Relaxed point defects in TbSc2Sb3Ni3 (Imm2)

Each is one defect in a periodic cell, named by the atoms that it adds and removes. Nearby atoms may have rearranged, and its site needn't be the most stable one. Unless it was free, the lattice is the bulk crystal's, which may come from another functional.

One interstitial H atom (HNi6Sb6Sc4Tb2), relaxed in r2SCAN with the lattice free:
19
Lattice="6.5758 -2.1657 2.98 13.2779 -0.005 -0.2716 13.0219 0.0034 12.1977" pbc="T T T"
Sc 11.058 -2.128 2.947
Tb 6.511 -2.018 2.864
Ni 13.454 -2.138 4.07
Ni 17.576 -2.146 4.334
Ni 8.781 -2.1 4.45
H 12.202 -2.123 4.962
Sb 19.828 -2.107 5.699
Sb 15.472 -2.15 5.849
Tb 13.093 -0.074 5.842
Sb 10.507 -2.103 6.309
Sc 24.149 -2.122 8.933
Sc 15.225 -2.065 8.983
Ni 26.333 -2.126 10.28
Ni 21.942 -2.155 10.39
Ni 17.396 -2.09 10.59
Sb 28.519 -2.101 11.83
Sb 19.667 -2.143 11.93
Sc 21.91 -0.027 11.87
Sb 24.054 -2.141 11.995
